Relaxed structures from a DFT study of Ti(CH3CH(CH3)O)3N adsorbed on N/Ti-terminated TiN(100)

They can include metastable forms and reference structures, such as a clean host or a free molecule. Learned potentials proposed many of the starting structures, and made any amorphous part.

A slab (C9H21N61O3Ti61), relaxed in rev-vdW-DF2 with the first 60 atoms held:
155
Lattice="12.3329 0 0 -5.8037 10.882 0 0 0 25" pbc="T T F"
N 0.01 0 6
Ti 7.627 0.363 6
N 2.912 0.726 6
Ti 10.529 1.088 6
N 5.814 1.451 6
Ti 1.098 1.814 6
N 8.716 2.176 6
Ti 4 2.539 6
N -0.715 2.902 6
Ti 6.902 3.265 6
N 2.186 3.627 6
Ti 9.804 3.99 6
N 5.088 4.353 6
Ti 0.373 4.715 6
N 7.99 5.078 6
Ti 3.275 5.441 6
N -1.441 5.804 6
Ti 6.177 6.167 6
N 1.461 6.529 6
Ti -3.255 6.892 6
N 4.363 7.255 6
Ti -0.353 7.617 6
N 7.265 7.98 6
Ti 2.549 8.343 6
N -2.166 8.706 6
Ti 5.451 9.068 6
N 0.736 9.431 6
Ti -3.98 9.794 6
N 3.637 10.156 6
Ti -1.078 10.519 6
Ti 0.01 0 8.115
N 7.627 0.363 8.115
Ti 2.912 0.726 8.115
N 10.529 1.088 8.115
Ti 5.814 1.451 8.115
N 1.098 1.814 8.115
Ti 8.716 2.176 8.115
N 4 2.539 8.115
Ti -0.715 2.902 8.115
N 6.902 3.265 8.115
Ti 2.186 3.627 8.115
N 9.804 3.99 8.115
Ti 5.088 4.353 8.115
N 0.373 4.715 8.115
Ti 7.99 5.078 8.115
N 3.275 5.441 8.115
Ti -1.441 5.804 8.115
N 6.177 6.167 8.115
Ti 1.461 6.529 8.115
N -3.255 6.892 8.115
Ti 4.363 7.255 8.115
N -0.353 7.617 8.115
Ti 7.265 7.98 8.115
N 2.549 8.343 8.115
Ti -2.166 8.706 8.115
N 5.451 9.068 8.115
Ti 0.736 9.431 8.115
N -3.98 9.794 8.115
Ti 3.637 10.156 8.115
N -1.078 10.519 8.115
Ti 7.629 0.319 10.231
N 2.913 0.724 10.243
Ti 10.512 1.062 10.235
N 5.816 1.451 10.244
Ti 1.092 1.819 10.213
N 8.712 2.167 10.245
Ti 3.994 2.54 10.216
N -0.717 2.903 10.241
Ti 6.909 3.267 10.214
N 2.187 3.634 10.24
Ti 9.808 3.988 10.21
N 5.085 4.354 10.241
Ti 0.389 4.743 10.236
N 7.988 5.08 10.236
Ti 3.265 5.473 10.223
N -1.435 5.811 10.246
Ti 6.159 6.181 10.233
Ti -3.256 6.886 10.216
Ti -0.313 7.637 10.231
N 7.261 7.983 10.239
N -2.166 8.703 10.245
Ti 5.421 9.06 10.224
Ti -3.985 9.796 10.22
Ti -1.06 10.508 10.209
N -5.799 10.879 10.239
N 1.465 6.535 10.263
N 4.357 7.258 10.276
Ti 2.546 8.344 10.347
N 0.742 9.427 10.274
N 3.634 10.15 10.264
Ti 0.034 0.008 12.227
Ti 2.903 0.731 12.231
Ti 5.807 1.479 12.229
Ti 8.709 2.2 12.233
Ti -0.717 2.903 12.226
Ti 2.193 3.605 12.23
Ti 5.085 4.33 12.23
Ti 7.984 5.081 12.226
Ti -1.466 5.798 12.233
Ti 7.281 7.993 12.237
Ti -2.194 8.698 12.23
N 7.621 0.408 12.327
N 3.288 5.409 12.327
N -0.396 7.602 12.328
N 5.483 9.075 12.323
N 10.538 1.112 12.376
N 1.094 1.817 12.389
N 3.995 2.537 12.391
N 6.904 3.262 12.388
N 9.8 3.992 12.387
N 0.356 4.697 12.377
N 6.202 6.146 12.383
Ti 1.44 6.452 12.405
N -3.252 6.89 12.388
Ti 4.468 7.189 12.427
N 2.542 8.347 12.437
N -3.981 9.8 12.392
Ti 3.697 10.212 12.404
N -1.118 10.543 12.357
Ti 0.63 9.495 12.633
O 4.308 7.311 14.425
Ti 2.458 8.399 14.368
N 0.907 9.329 14.417
O 1.576 6.562 14.474
O 3.661 10.046 14.491
H 7.127 7.26 14.653
H 11.343 1.022 14.793
H 0.899 3.998 14.785
H 8.821 1.081 14.929
H 5.875 5.114 14.919
H -0.382 6.15 14.994
H 6.343 8.821 15.108
C 9.402 0.257 15.406
C 0.642 6.06 15.426
C 6.496 7.774 15.403
C 5.149 7.061 15.539
C 10.812 0.75 15.717
C 0.94 4.591 15.711
H 4.322 5.074 15.809
C 5.308 5.557 15.756
H 1.944 4.489 16.152
H 5.579 10.846 16.236
H 10.779 1.64 16.366
H 0.205 4.172 16.416
H 4.643 7.484 16.436
H 7.053 7.75 16.353
H 0.445 7.942 16.486
H 1.84 10.414 16.45
H 5.858 5.346 16.686
C 0.693 6.894 16.703
C 2.868 10.726 16.681
H 1.704 6.838 17.145
H 3.406 9.893 17.166
H 8.636 0.68 17.396
H -0.019 6.51 17.45

A slab (C9H21N61O3Ti61), relaxed in rev-vdW-DF2 with the first 60 atoms held:
155
Lattice="12.3329 0 0 -5.8037 10.882 0 0 0 25" pbc="T T F"
N 0.01 0 6
Ti 7.627 0.363 6
N 2.912 0.726 6
Ti 10.529 1.088 6
N 5.814 1.451 6
Ti 1.098 1.814 6
N 8.716 2.176 6
Ti 4 2.539 6
N -0.715 2.902 6
Ti 6.902 3.265 6
N 2.186 3.627 6
Ti 9.804 3.99 6
N 5.088 4.353 6
Ti 0.373 4.715 6
N 7.99 5.078 6
Ti 3.275 5.441 6
N -1.441 5.804 6
Ti 6.177 6.167 6
N 1.461 6.529 6
Ti -3.255 6.892 6
N 4.363 7.255 6
Ti -0.353 7.617 6
N 7.265 7.98 6
Ti 2.549 8.343 6
N -2.166 8.706 6
Ti 5.451 9.068 6
N 0.736 9.431 6
Ti -3.98 9.794 6
N 3.637 10.156 6
Ti -1.078 10.519 6
Ti 0.01 0 8.115
N 7.627 0.363 8.115
Ti 2.912 0.726 8.115
N 10.529 1.088 8.115
Ti 5.814 1.451 8.115
N 1.098 1.814 8.115
Ti 8.716 2.176 8.115
N 4 2.539 8.115
Ti -0.715 2.902 8.115
N 6.902 3.265 8.115
Ti 2.186 3.627 8.115
N 9.804 3.99 8.115
Ti 5.088 4.353 8.115
N 0.373 4.715 8.115
Ti 7.99 5.078 8.115
N 3.275 5.441 8.115
Ti -1.441 5.804 8.115
N 6.177 6.167 8.115
Ti 1.461 6.529 8.115
N -3.255 6.892 8.115
Ti 4.363 7.255 8.115
N -0.353 7.617 8.115
Ti 7.265 7.98 8.115
N 2.549 8.343 8.115
Ti -2.166 8.706 8.115
N 5.451 9.068 8.115
Ti 0.736 9.431 8.115
N -3.98 9.794 8.115
Ti 3.637 10.156 8.115
N -1.078 10.519 8.115
Ti 7.613 0.342 10.212
N 2.919 0.723 10.246
Ti 10.526 1.092 10.21
N 5.812 1.448 10.243
Ti 1.093 1.814 10.213
N 8.715 2.176 10.241
Ti 4.005 2.54 10.214
N -0.714 2.907 10.239
Ti 6.908 3.267 10.214
N 2.184 3.63 10.243
Ti 9.817 4.018 10.239
N 5.085 4.356 10.243
Ti 0.364 4.746 10.221
N 7.995 5.083 10.237
Ti 3.257 5.458 10.236
Ti 6.181 6.161 10.221
Ti -3.224 6.898 10.228
N 4.358 7.259 10.242
N 7.267 7.978 10.24
Ti 2.505 8.344 10.228
Ti 5.449 9.069 10.217
Ti -3.959 9.782 10.233
N 3.635 10.154 10.241
Ti -1.058 10.479 10.23
N -5.791 10.88 10.239
N -1.435 5.814 10.275
N 1.459 6.531 10.262
Ti -0.351 7.617 10.346
N -2.164 8.705 10.265
N 0.729 9.422 10.274
Ti 0.016 0 12.229
Ti 2.908 0.747 12.231
Ti 5.805 1.481 12.23
Ti 8.725 2.19 12.224
Ti -0.7 2.876 12.23
Ti 2.189 3.604 12.228
Ti 5.083 4.358 12.233
Ti 7.964 5.082 12.241
Ti 4.381 7.263 12.237
Ti 7.242 7.975 12.226
Ti 3.669 10.165 12.226
N 0.378 4.68 12.324
N -3.285 6.885 12.324
N 2.59 8.354 12.316
N -1.094 10.562 12.331
N 7.651 0.401 12.355
N 10.532 1.087 12.383
N 1.099 1.812 12.393
N 4.002 2.539 12.389
N 6.9 3.265 12.384
N 9.792 3.961 12.385
N 3.295 5.425 12.389
Ti -1.499 5.697 12.425
N 6.174 6.167 12.395
Ti 1.531 6.474 12.406
N -0.346 7.627 12.436
Ti -2.249 8.731 12.407
N 5.452 9.073 12.389
N -3.998 9.808 12.38
Ti 0.8 9.534 12.638
O -1.417 5.873 14.435
O 1.355 6.508 14.441
Ti -0.299 7.704 14.366
N 0.645 9.249 14.425
O -2.132 8.591 14.495
H 8.409 4.536 14.617
H 4.145 6.948 14.624
H -4.642 9.414 14.796
H 10.498 3.207 14.915
H 8.394 6.294 15.045
H -2.408 10.585 14.968
H 3.108 8.28 15.262
C 8.725 5.294 15.36
C 3.458 7.252 15.436
C -2.567 9.582 15.426
C -2.087 5.271 15.53
H 2.626 5.256 15.453
C 2.262 6.304 15.517
C -4.052 9.391 15.724
C -1.556 3.856 15.761
H -0.459 3.866 15.848
H -4.216 8.424 16.225
H 8.221 5.033 16.304
H -1.854 5.877 16.434
H 4.05 7.217 16.364
H -4.421 10.191 16.386
H -0.677 9.689 16.486
H 10.353 3.417 16.678
C -1.738 9.508 16.706
C 1.507 6.488 16.833
H 0.631 5.823 16.87
H 1.173 7.536 16.929
H -1.856 8.513 17.17
H -2.081 10.259 17.435
H 2.148 6.26 17.697

A slab (C9H21N61O3Ti61), relaxed in rev-vdW-DF2 with the first 60 atoms held:
155
Lattice="12.3329 0 0 -5.8037 10.882 0 0 0 25" pbc="T T F"
N 0.01 0 6
Ti 7.627 0.363 6
N 2.912 0.726 6
Ti 10.529 1.088 6
N 5.814 1.451 6
Ti 1.098 1.814 6
N 8.716 2.176 6
Ti 4 2.539 6
N -0.715 2.902 6
Ti 6.902 3.265 6
N 2.186 3.627 6
Ti 9.804 3.99 6
N 5.088 4.353 6
Ti 0.373 4.715 6
N 7.99 5.078 6
Ti 3.275 5.441 6
N -1.441 5.804 6
Ti 6.177 6.167 6
N 1.461 6.529 6
Ti -3.255 6.892 6
N 4.363 7.255 6
Ti -0.353 7.617 6
N 7.265 7.98 6
Ti 2.549 8.343 6
N -2.166 8.706 6
Ti 5.451 9.068 6
N 0.736 9.431 6
Ti -3.98 9.794 6
N 3.637 10.156 6
Ti -1.078 10.519 6
Ti 0.01 0 8.115
N 7.627 0.363 8.115
Ti 2.912 0.726 8.115
N 10.529 1.088 8.115
Ti 5.814 1.451 8.115
N 1.098 1.814 8.115
Ti 8.716 2.176 8.115
N 4 2.539 8.115
Ti -0.715 2.902 8.115
N 6.902 3.265 8.115
Ti 2.186 3.627 8.115
N 9.804 3.99 8.115
Ti 5.088 4.353 8.115
N 0.373 4.715 8.115
Ti 7.99 5.078 8.115
N 3.275 5.441 8.115
Ti -1.441 5.804 8.115
N 6.177 6.167 8.115
Ti 1.461 6.529 8.115
N -3.255 6.892 8.115
Ti 4.363 7.255 8.115
N -0.353 7.617 8.115
Ti 7.265 7.98 8.115
N 2.549 8.343 8.115
Ti -2.166 8.706 8.115
N 5.451 9.068 8.115
Ti 0.736 9.431 8.115
N -3.98 9.794 8.115
Ti 3.637 10.156 8.115
N -1.078 10.519 8.115
N 0.016 0.007 10.245
Ti 7.607 0.373 10.234
Ti 10.53 1.08 10.214
Ti 1.138 1.833 10.23
N 8.713 2.179 10.243
N -0.715 2.9 10.244
Ti 6.869 3.258 10.222
Ti 9.801 3.996 10.215
Ti 0.392 4.704 10.209
N 7.985 5.075 10.24
Ti 3.277 5.397 10.231
N -1.439 5.804 10.243
Ti 6.159 6.141 10.235
N 1.463 6.53 10.245
Ti -3.262 6.896 10.212
N 4.359 7.246 10.245
Ti -0.358 7.62 10.219
N 7.263 7.981 10.241
Ti 2.555 8.347 10.216
N -2.167 8.712 10.24
Ti 5.454 9.066 10.212
N 0.732 9.433 10.238
Ti -3.966 9.822 10.235
N 3.634 10.158 10.239
Ti -1.087 10.551 10.223
N 2.915 0.731 10.264
N 5.808 1.454 10.271
Ti 3.997 2.541 10.347
N 2.193 3.623 10.274
N 5.085 4.347 10.263
Ti 8.733 2.189 12.229
Ti -0.742 2.895 12.229
Ti 8.013 5.084 12.229
Ti -1.45 5.809 12.231
Ti 1.454 6.557 12.23
Ti 4.357 7.279 12.234
Ti 7.263 7.981 12.227
Ti -2.161 8.683 12.229
Ti 0.731 9.413 12.233
Ti 3.629 10.162 12.23
Ti 6.514 10.876 12.233
N 1.055 1.798 12.326
N 6.936 3.27 12.33
N 3.267 5.486 12.325
N -1.07 10.488 12.325
N 7.654 0.35 12.394
Ti 2.892 0.648 12.407
N 10.532 1.088 12.387
Ti 5.909 1.39 12.418
N 3.996 2.542 12.442
N 9.803 3.994 12.39
Ti 5.148 4.404 12.402
N 0.334 4.739 12.358
N 6.185 6.189 12.373
N -3.259 6.894 12.389
N -0.358 7.616 12.391
N 2.551 8.342 12.387
N 5.448 9.07 12.388
N -3.997 9.775 12.374
Ti 2.084 3.688 12.63
O 5.754 1.482 14.426
Ti 3.914 2.596 14.375
N 2.361 3.519 14.416
O 3.002 0.763 14.488
O 5.091 4.269 14.485
H 0.993 9.802 14.669
H 7.035 6.058 14.802
H 4.53 6.237 14.786
H -3.565 9.115 14.787
H 0.996 0.434 14.872
H 7.676 1.164 15.094
C 5.03 5.409 15.343
C 1.982 0.312 15.379
C 6.628 0.967 15.414
C 0.642 10.34 15.568
C 6.446 5.848 15.708
C -3.605 9.719 15.706
H -0.42 10.102 15.724
H 3.173 4.836 16.303
H 6.955 5.06 16.283
H 6.423 6.765 16.319
H -4.427 9.335 16.331
H -2.661 9.586 16.257
H 1.773 2.211 16.409
H 1.231 9.952 16.414
H 6.51 2.776 16.596
C 4.194 5.124 16.587
C 1.96 1.156 16.651
C 6.386 1.694 16.734
H 5.362 1.498 17.095
H 2.925 1.065 17.179
H 4.649 4.31 17.176
H 4.15 6.017 17.228
H 1.172 0.802 17.333
H 7.089 1.356 17.51

A slab (C9H21N61O3Ti61), relaxed in rev-vdW-DF2 with the first 60 atoms held:
155
Lattice="12.3329 0 0 -5.8037 10.882 0 0 0 25" pbc="T T F"
N 0.01 0 6
Ti 7.627 0.363 6
N 2.912 0.726 6
Ti 10.529 1.088 6
N 5.814 1.451 6
Ti 1.098 1.814 6
N 8.716 2.176 6
Ti 4 2.539 6
N -0.715 2.902 6
Ti 6.902 3.265 6
N 2.186 3.627 6
Ti 9.804 3.99 6
N 5.088 4.353 6
Ti 0.373 4.715 6
N 7.99 5.078 6
Ti 3.275 5.441 6
N -1.441 5.804 6
Ti 6.177 6.167 6
N 1.461 6.529 6
Ti -3.255 6.892 6
N 4.363 7.255 6
Ti -0.353 7.617 6
N 7.265 7.98 6
Ti 2.549 8.343 6
N -2.166 8.706 6
Ti 5.451 9.068 6
N 0.736 9.431 6
Ti -3.98 9.794 6
N 3.637 10.156 6
Ti -1.078 10.519 6
Ti 0.01 0 8.115
N 7.627 0.363 8.115
Ti 2.912 0.726 8.115
N 10.529 1.088 8.115
Ti 5.814 1.451 8.115
N 1.098 1.814 8.115
Ti 8.716 2.176 8.115
N 4 2.539 8.115
Ti -0.715 2.902 8.115
N 6.902 3.265 8.115
Ti 2.186 3.627 8.115
N 9.804 3.99 8.115
Ti 5.088 4.353 8.115
N 0.373 4.715 8.115
Ti 7.99 5.078 8.115
N 3.275 5.441 8.115
Ti -1.441 5.804 8.115
N 6.177 6.167 8.115
Ti 1.461 6.529 8.115
N -3.255 6.892 8.115
Ti 4.363 7.255 8.115
N -0.353 7.617 8.115
Ti 7.265 7.98 8.115
N 2.549 8.343 8.115
Ti -2.166 8.706 8.115
N 5.451 9.068 8.115
Ti 0.736 9.431 8.115
N -3.98 9.794 8.115
Ti 3.637 10.156 8.115
N -1.078 10.519 8.115
N 0.014 0.002 10.244
Ti 7.629 0.359 10.213
N 2.905 0.728 10.244
Ti 10.543 1.112 10.213
N 5.809 1.453 10.239
Ti 1.081 1.85 10.228
N 8.716 2.181 10.245
Ti 3.976 2.55 10.233
Ti 6.898 3.265 10.219
Ti 9.845 3.991 10.227
N 5.087 4.353 10.24
N 7.995 5.074 10.246
Ti 3.26 5.424 10.222
Ti 6.174 6.17 10.217
N 1.455 6.519 10.249
Ti -3.234 6.878 10.23
N 4.359 7.251 10.239
Ti -0.361 7.597 10.223
N 7.269 7.978 10.241
Ti 2.545 8.337 10.229
N -2.165 8.705 10.241
Ti 5.447 9.069 10.212
N 0.734 9.427 10.24
Ti -3.977 9.794 10.22
N 3.641 10.163 10.244
Ti -1.077 10.52 10.22
N -0.712 2.906 10.275
N 2.179 3.631 10.271
Ti 0.363 4.698 10.312
N -1.435 5.799 10.265
Ti 2.914 0.71 12.242
Ti 5.81 1.453 12.227
Ti 8.688 2.17 12.232
Ti 5.098 4.361 12.235
Ti 7.972 5.074 12.233
Ti 1.501 6.597 12.248
Ti 4.387 7.261 12.228
Ti 7.27 7.978 12.23
Ti -2.166 8.717 12.235
Ti 0.728 9.453 12.23
Ti 3.629 10.144 12.233
Ti -5.788 10.851 12.23
N 10.505 1.048 12.347
N 1.107 1.776 12.32
N 9.763 3.979 12.323
N 3.295 5.465 12.34
N -0.342 7.644 12.349
N 7.625 0.362 12.386
N 4.012 2.533 12.365
N 6.9 3.263 12.389
Ti 2.24 3.602 12.42
Ti -1.477 5.838 12.404
N 6.178 6.17 12.392
N -3.267 6.901 12.364
N 2.555 8.353 12.388
N 5.451 9.066 12.386
N -3.982 9.79 12.389
N -1.076 10.522 12.392
N 0.379 4.737 12.524
Ti -0.769 2.799 12.618
N -0.652 2.958 14.446
O 2.133 3.747 14.424
O -1.402 5.765 14.426
H 3.368 1.178 14.608
Ti 0.212 4.496 14.617
H 8.886 5.761 14.66
H 2.289 6.459 14.742
H 4.838 3.215 14.752
H -2.634 8.095 14.846
H 1.645 1.286 15.163
H 0.852 7.47 15.181
C -2.539 5.961 15.276
C 2.683 1.567 15.389
C 2.798 3.086 15.507
C 4.244 3.566 15.613
C 1.795 7.032 15.553
H 4.284 4.665 15.652
C -2.591 7.419 15.717
H 2.478 7.857 15.816
H 9.837 3.956 16.092
H 2.984 1.083 16.331
H -3.483 7.611 16.333
H -1.696 7.671 16.305
H 2.259 3.388 16.423
O 0.639 5.062 16.373
H 4.718 3.172 16.525
C -2.56 4.993 16.452
C 1.515 6.102 16.742
H 8.833 5.12 17.012
H -1.712 5.173 17.126
H 2.485 5.655 17.056
H 0.017 7.381 17.659
C 0.951 6.869 17.936
H 1.668 7.624 18.294
H 0.732 6.174 18.758
